Crystal record: CsRbCaFeH6 (P3m1)

This crystal was derived from Rb2MgFeH6 (P-3m1; itself a constructed crystal) by replacing 50% of the Rb by Cs in an ordered pattern, then replacing Mg by Ca.

Method
We optimised the atoms and lattice with plane-wave HSE06 in our DFT code, keeping the symmetry. We then ran rSCAN (Quantum ESPRESSO) on the result. For comparison we relaxed it with r2SCAN (our DFT code) and the machine-learned potential PET-OMat-S.

Computing times, on virtual CPUs of a shared AMD EPYC server
Method | k-points | One run
HSE06 (our DFT code) | 5×5×5 | 57 s on 2 CPUs
r2SCAN (our DFT code) | 5×5×5 | 30 s on 1 CPU
rSCAN (Quantum ESPRESSO) | 5×5×5 | not given
LMBJ (VASP) | 5×5×5 | not given
N12-SX (VASP) | 4×4×4 | not given
PET-OMat-S | n/a | under 1 s on 1 CPU
PBEsol+DMFT (w2dynamics) | 6×6×6 | not given
One run is the wall time to compute the 10-atom cell from scratch, at fixed geometry with those k-points, plus any analysis of its bands, orbitals and charges, which differs between methods. Semilocal runs correct the energies, forces and stresses of N12-SX (VASP) for a coarse k-mesh, and a single run's time leaves them out. DMFT's k-points and times are for primitive cells, which can have fewer atoms, and one run covers its bands and all the iterations of its loop.

The properties listed below are for a state with no moment on Fe.

Structure
Trigonal, P3m1 (No. 156), with a = 6.287 Å, c = 5.458 Å
H 3d (0.2529, 0.1265, 0.681), 3d (0.1258, 0.2515, 0.329)
Ca 1a (0, 0, 0.004)
Fe 1a (0, 0, 0.506)
Cs 1c (2/3, 1/3, 0.333)
Rb 1b (1/3, 2/3, 0.629)

Stability
At 0 K, PBEsol in our DFT code finds no imaginary vibration at the zone centre.

Properties
Property | HSE06 | r2SCAN | PET-OMat-S | rSCAN
Band gap (eV) | 2.22 | 0.80 | n/a | 0.67
Formation energy (eV/atom) | −0.241 | −0.281 | −0.252 | n/a
Volume per atom (Å³) | 18.68 | 18.54 | 19.24 | n/a
Bulk modulus (GPa) | 17 | 17 | 17 | n/a
Harmonic-mean electron mass (m_e) | 0.575 | 0.606 | n/a | 0.608
Shear modulus (GPa) | 11 | 11 | 13 | n/a
Debye temperature from elasticity (K) | 243 | 239 | 267 | n/a
Highest TO phonon at Γ (cm⁻¹) | n/a | n/a | 1462 | n/a

LMBJ in the program VASP disagrees on the band gap, giving 2.93 eV. Dynamical mean-field theory (PBEsol+DMFT in w2dynamics; U = 6.6 eV and J = 0.82 eV on Fe d) describes the paramagnet at 600 K. Such results depend on U and J, and a gap is typically 0.6 eV off. The paramagnet is an insulator, whose states are 93% Fe d just below the gap and 21% just above. It has a gap of about 0.4 eV and no large unscreened d moment.